Relaxed structures: Fm-3m Pd(100) on Fm-3m TaN(100)

13 cells of Pd(100) on 10 of TaN(100), with [05-1] along [01-2]; the film is strained by −1.2% and −1.2% in the plane and +2.0% along its normal. The learned potential PET-MAD placed the film on the substrate, for up to three pairs of terminations. DFT then relaxed up to 6 Å on each side of the interface, with the rest of the substrate held and the rest of the film rigid, and the same atoms of each slab alone.

The interface (60 N, 78 Pd and 60 Ta atoms), relaxed in r2SCAN+rVV10:
198
Lattice="3.1032 9.3095 0 -9.3095 3.1032 0 0 0 38.4" pbc="T T F"
N -6.484 3.003 7.393
N -3.381 3.003 7.393
N -0.277 3.003 7.393
N -6.484 6.106 7.393
N -3.381 6.106 7.393
N -0.277 6.106 7.393
N -6.484 9.209 7.393
N -3.381 9.209 7.393
N -0.277 9.209 7.393
N 2.826 9.209 7.393
Ta -1.831 1.448 7.755
Ta -8.037 4.551 7.755
Ta -4.934 4.551 7.755
Ta -1.831 4.551 7.755
Ta 1.272 4.551 7.755
Ta -4.934 7.654 7.755
Ta -1.831 7.654 7.755
Ta 1.272 7.654 7.755
Ta -4.934 10.757 7.755
Ta -1.831 10.757 7.755
Ta -6.444 3.025 9.68
Ta -3.341 3.025 9.68
Ta -0.238 3.025 9.68
Ta -6.444 6.128 9.68
Ta -3.341 6.128 9.68
Ta -0.238 6.128 9.68
Ta -6.444 9.231 9.68
Ta -3.341 9.231 9.68
Ta -0.238 9.231 9.68
Ta 2.865 9.231 9.68
N -1.789 1.476 9.931
N -7.995 4.58 9.931
N -4.892 4.58 9.931
N -1.789 4.58 9.931
N 1.314 4.58 9.931
N -4.892 7.683 9.931
N -1.789 7.683 9.931
N 1.314 7.683 9.931
N -4.892 10.786 9.931
N -1.789 10.786 9.931
N -6.507 3.011 11.935
N -3.404 3.011 11.935
N -0.301 3.011 11.935
N -6.507 6.114 11.935
N -3.404 6.114 11.935
N -0.301 6.114 11.935
N -6.507 9.217 11.935
N -3.404 9.217 11.935
N -0.301 9.217 11.935
N 2.802 9.217 11.935
Ta -1.844 1.462 12.146
Ta -8.05 4.565 12.146
Ta -4.947 4.565 12.146
Ta -1.844 4.565 12.146
Ta 1.259 4.565 12.146
Ta -4.947 7.668 12.146
Ta -1.844 7.668 12.146
Ta 1.259 7.668 12.146
Ta -4.947 10.771 12.146
Ta -1.844 10.771 12.146
N -2.02 1.665 14.218
Ta -6.354 2.91 14.228
Ta -0.154 2.907 14.207
Ta -3.508 3.137 14.214
N -7.843 4.369 14.213
N -1.639 4.373 14.218
N -5.116 4.773 14.214
N 1.096 4.764 14.224
Ta -3.263 6.021 14.228
Ta -6.607 6.232 14.239
Ta -0.396 6.232 14.234
N -4.751 7.48 14.232
N 1.467 7.473 14.21
N -2.009 7.872 14.217
Ta -6.346 9.114 14.221
Ta -0.146 9.105 14.212
Ta -3.497 9.333 14.225
Ta 2.717 9.332 14.229
N -1.634 10.579 14.224
N -5.108 10.973 14.224
Ta -1.745 1.411 16.297
Ta -4.874 4.538 16.327
Ta 1.349 4.533 16.335
Ta -8.09 4.631 16.321
Ta -1.903 4.624 16.316
Ta -1.793 7.605 16.331
Ta 1.246 7.72 16.318
Ta -4.873 10.708 16.339
Ta -1.906 10.801 16.32
Ta -4.976 7.713 16.372
N -3.354 2.952 16.473
N -6.522 3.07 16.52
N -0.315 3.089 16.486
N -6.444 6.075 16.53
N -0.228 6.077 16.526
N -3.43 6.169 16.55
N -3.335 9.161 16.531
N 2.894 9.171 16.522
N -6.51 9.268 16.519
N -0.306 9.256 16.493
N -1.811 1.488 18.426
N -1.89 4.55 18.444
N -8.08 4.635 18.448
N 1.315 7.711 18.447
N -1.8 10.738 18.448
N -4.942 4.522 18.452
N 1.279 4.582 18.458
N -1.793 7.636 18.453
N -4.962 7.685 18.473
N -4.87 10.752 18.457
Ta -6.476 3.003 18.878
Ta -3.397 2.994 18.888
Ta -0.307 3.048 18.907
Ta -0.277 6.126 18.882
Ta -0.223 9.22 18.871
Ta 2.851 9.265 18.898
Ta -6.534 6.12 19.031
Ta -3.4 6.059 19.017
Ta -3.306 9.194 19.051
Ta -6.467 9.283 19.073
Pd -1.812 1.312 20.881
Pd -1.345 5.205 21.032
Pd -2.593 11.116 21.047
Pd -7.279 3.995 21.061
Pd -5.1 5.677 21.143
Pd 0.838 6.782 21.082
Pd 0.375 3.03 21.201
Pd -3.496 3.518 21.204
Pd -3.037 7.377 21.162
Pd -6.795 7.743 21.167
Pd -0.905 8.966 21.169
Pd -4.732 9.432 21.182
Pd -6.336 11.546 21.175
Pd 0.077 1.091 23.108
Pd -3.714 1.584 23.106
Pd -1.569 3.236 23.109
Pd -5.402 3.727 23.143
Pd -1.092 7.065 23.144
Pd 1.039 8.756 23.106
Pd 0.561 4.927 23.158
Pd -3.22 5.41 23.177
Pd -7.055 5.856 23.19
Pd -4.915 7.545 23.221
Pd -2.775 9.244 23.191
Pd -6.608 9.688 23.203
Pd -4.434 11.382 23.154
Pd -1.818 1.342 25.141
Pd 0.323 3 25.144
Pd -3.474 3.481 25.139
Pd -0.851 8.991 25.145
Pd -6.362 11.618 25.148
Pd -7.317 3.961 25.161
Pd -1.33 5.148 25.161
Pd -5.144 5.623 25.174
Pd 0.799 6.846 25.161
Pd -2.993 7.317 25.174
Pd -6.841 7.778 25.177
Pd -4.683 9.473 25.176
Pd -2.516 11.142 25.16
Pd 0.095 1.104 27.145
Pd -3.724 1.581 27.145
Pd -1.576 3.252 27.145
Pd -5.395 3.73 27.145
Pd 0.573 4.923 27.145
Pd -3.247 5.4 27.145
Pd -7.066 5.878 27.145
Pd -1.098 7.071 27.145
Pd -4.918 7.549 27.145
Pd 1.05 8.742 27.145
Pd -2.769 9.22 27.145
Pd -6.588 9.697 27.145
Pd -4.44 11.368 27.145
Pd -1.815 1.341 29.117
Pd 0.333 3.012 29.117
Pd -3.486 3.489 29.117
Pd -7.305 3.967 29.117
Pd -1.338 5.16 29.117
Pd -5.157 5.638 29.117
Pd 0.811 6.831 29.117
Pd -3.009 7.309 29.117
Pd -6.828 7.786 29.117
Pd -0.86 8.98 29.117
Pd -4.68 9.457 29.117
Pd -2.531 11.128 29.117
Pd -6.35 11.605 29.117
Pd 0.093 1.102 31.075
Pd -3.726 1.579 31.075
Pd -1.577 3.25 31.075
Pd -5.397 3.727 31.075
Pd 0.571 4.921 31.075
Pd -3.248 5.398 31.075
Pd -7.068 5.876 31.075
Pd -1.1 7.069 31.075
Pd -4.919 7.547 31.075
Pd 1.048 8.74 31.075
Pd -2.771 9.218 31.075
Pd -6.59 9.695 31.075
Pd -4.442 11.366 31.075

The slab of Fm-3m TaN(100) alone (60 N and 60 Ta atoms), relaxed in r2SCAN+rVV10:
120
Lattice="3.1032 9.3095 0 -9.3095 3.1032 0 0 0 25.6" pbc="T T F"
N -6.484 3.003 7.046
N -3.381 3.003 7.046
N -0.277 3.003 7.046
N -6.484 6.106 7.046
N -3.381 6.106 7.046
N -0.277 6.106 7.046
N -6.484 9.209 7.046
N -3.381 9.209 7.046
N -0.277 9.209 7.046
N 2.826 9.209 7.046
Ta -1.831 1.448 7.407
Ta -8.037 4.551 7.407
Ta -4.934 4.551 7.407
Ta -1.831 4.551 7.407
Ta 1.272 4.551 7.407
Ta -4.934 7.654 7.407
Ta -1.831 7.654 7.407
Ta 1.272 7.654 7.407
Ta -4.934 10.757 7.407
Ta -1.831 10.757 7.407
Ta -6.444 3.025 9.332
Ta -3.341 3.025 9.332
Ta -0.238 3.025 9.332
Ta -6.444 6.128 9.332
Ta -3.341 6.128 9.332
Ta -0.238 6.128 9.332
Ta -6.444 9.231 9.332
Ta -3.341 9.231 9.332
Ta -0.238 9.231 9.332
Ta 2.865 9.231 9.332
N -1.789 1.476 9.584
N -7.995 4.58 9.584
N -4.892 4.58 9.584
N -1.789 4.58 9.584
N 1.314 4.58 9.584
N -4.892 7.683 9.584
N -1.789 7.683 9.584
N 1.314 7.683 9.584
N -4.892 10.786 9.584
N -1.789 10.786 9.584
N -6.507 3.011 11.587
N -3.404 3.011 11.587
N -0.301 3.011 11.587
N -6.507 6.114 11.587
N -3.404 6.114 11.587
N -0.301 6.114 11.587
N -6.507 9.217 11.587
N -3.404 9.217 11.587
N -0.301 9.217 11.587
N 2.802 9.217 11.587
Ta -1.844 1.462 11.799
Ta -8.05 4.565 11.799
Ta -4.947 4.565 11.799
Ta -1.844 4.565 11.799
Ta 1.259 4.565 11.799
Ta -4.947 7.668 11.799
Ta -1.844 7.668 11.799
Ta 1.259 7.668 11.799
Ta -4.947 10.771 11.799
Ta -1.844 10.771 11.799
Ta -6.555 3.03 13.806
Ta -3.155 3.026 13.793
Ta -0.349 3.029 13.806
Ta -6.259 6.129 13.793
Ta -3.451 6.133 13.806
Ta -0.052 6.129 13.793
Ta -6.555 9.236 13.806
Ta -3.155 9.232 13.793
Ta -0.349 9.236 13.806
Ta 3.051 9.232 13.793
N -1.745 1.331 14.006
N -4.855 1.62 14.007
N -4.848 4.435 14.006
N 1.358 4.435 14.006
N -7.958 4.723 14.008
N -1.751 4.723 14.007
N -1.745 7.538 14.006
N -4.855 7.826 14.007
N 1.352 7.827 14.008
N -4.848 10.641 14.006
N -6.56 3 16.03
N -3.194 3.047 16.03
N -0.353 3 16.03
N -6.297 6.15 16.03
N -3.456 6.103 16.03
N -0.091 6.15 16.03
N -6.56 9.206 16.03
N -0.353 9.206 16.03
N -3.194 9.253 16.03
N 3.012 9.253 16.03
Ta -1.792 1.342 16.201
Ta -4.896 4.445 16.201
Ta 1.311 4.445 16.201
Ta -7.959 4.707 16.203
Ta -1.753 4.707 16.203
Ta -1.792 7.548 16.201
Ta -4.856 7.81 16.203
Ta 1.351 7.81 16.203
Ta -4.895 10.651 16.201
Ta -1.753 10.913 16.203
Ta -6.365 3.036 18.132
Ta -3.295 3.026 18.136
Ta -0.159 3.036 18.132
Ta -6.399 6.129 18.136
Ta -3.262 6.139 18.132
Ta -0.192 6.129 18.136
Ta -6.366 9.242 18.132
Ta -3.296 9.232 18.136
Ta -0.159 9.242 18.133
Ta 2.911 9.232 18.136
N -1.726 1.498 18.527
N -7.938 4.566 18.53
N -4.829 4.601 18.527
N -1.731 4.566 18.53
N 1.377 4.601 18.527
N -4.835 7.669 18.53
N -1.726 7.705 18.527
N 1.372 7.669 18.53
N -4.829 10.808 18.527
N -1.731 10.772 18.53

The strained slab of Fm-3m Pd(100) alone (78 Pd atoms), relaxed in r2SCAN+rVV10:
78
Lattice="3.1032 9.3095 0 -9.3095 3.1032 0 0 0 23.04" pbc="T T F"
Pd -1.8 1.363 6.606
Pd 0.347 3.033 6.606
Pd -3.474 3.509 6.606
Pd -7.291 3.988 6.606
Pd -1.327 5.182 6.606
Pd -5.14 5.66 6.605
Pd 0.824 6.85 6.606
Pd -2.992 7.334 6.606
Pd -6.814 7.806 6.605
Pd -0.842 9.002 6.606
Pd -4.668 9.478 6.606
Pd -2.518 11.146 6.606
Pd -6.339 11.627 6.607
Pd 0.109 1.124 8.564
Pd -3.711 1.6 8.565
Pd -1.564 3.272 8.564
Pd -5.381 3.749 8.564
Pd 0.586 4.941 8.564
Pd -3.233 5.421 8.564
Pd -7.052 5.896 8.565
Pd -1.085 7.091 8.564
Pd -4.905 7.568 8.564
Pd 1.063 8.762 8.565
Pd -2.756 9.239 8.565
Pd -6.577 9.716 8.565
Pd -4.428 11.387 8.565
Pd -1.801 1.362 10.536
Pd 0.345 3.032 10.536
Pd -3.472 3.509 10.536
Pd -7.29 3.987 10.537
Pd -1.325 5.181 10.535
Pd -5.142 5.658 10.537
Pd 0.824 6.85 10.537
Pd -2.995 7.33 10.537
Pd -6.814 7.805 10.536
Pd -0.847 8.999 10.537
Pd -4.666 9.477 10.536
Pd -2.517 11.148 10.536
Pd -6.338 11.625 10.537
Pd 0.109 1.122 12.505
Pd -3.71 1.6 12.505
Pd -1.562 3.271 12.505
Pd -5.381 3.748 12.505
Pd 0.586 4.942 12.505
Pd -3.233 5.419 12.505
Pd -7.052 5.896 12.505
Pd -1.085 7.09 12.505
Pd -4.904 7.567 12.505
Pd 1.064 8.761 12.505
Pd -2.756 9.238 12.505
Pd -6.575 9.716 12.505
Pd -4.426 11.386 12.505
Pd -1.801 1.36 14.477
Pd 0.347 3.031 14.477
Pd -3.472 3.508 14.477
Pd -7.292 3.985 14.477
Pd -1.324 5.179 14.477
Pd -5.143 5.656 14.477
Pd 0.824 6.85 14.477
Pd -2.995 7.327 14.477
Pd -6.814 7.805 14.477
Pd -0.847 8.998 14.477
Pd -4.666 9.476 14.477
Pd -2.518 11.146 14.477
Pd -6.337 11.624 14.477
Pd 0.107 1.12 16.435
Pd -3.712 1.598 16.435
Pd -1.564 3.268 16.435
Pd -5.383 3.746 16.435
Pd 0.584 4.939 16.435
Pd -3.235 5.417 16.435
Pd -7.054 5.894 16.435
Pd -1.086 7.088 16.435
Pd -4.906 7.565 16.435
Pd 1.062 8.759 16.435
Pd -2.757 9.236 16.435
Pd -6.577 9.714 16.435
Pd -4.428 11.384 16.435
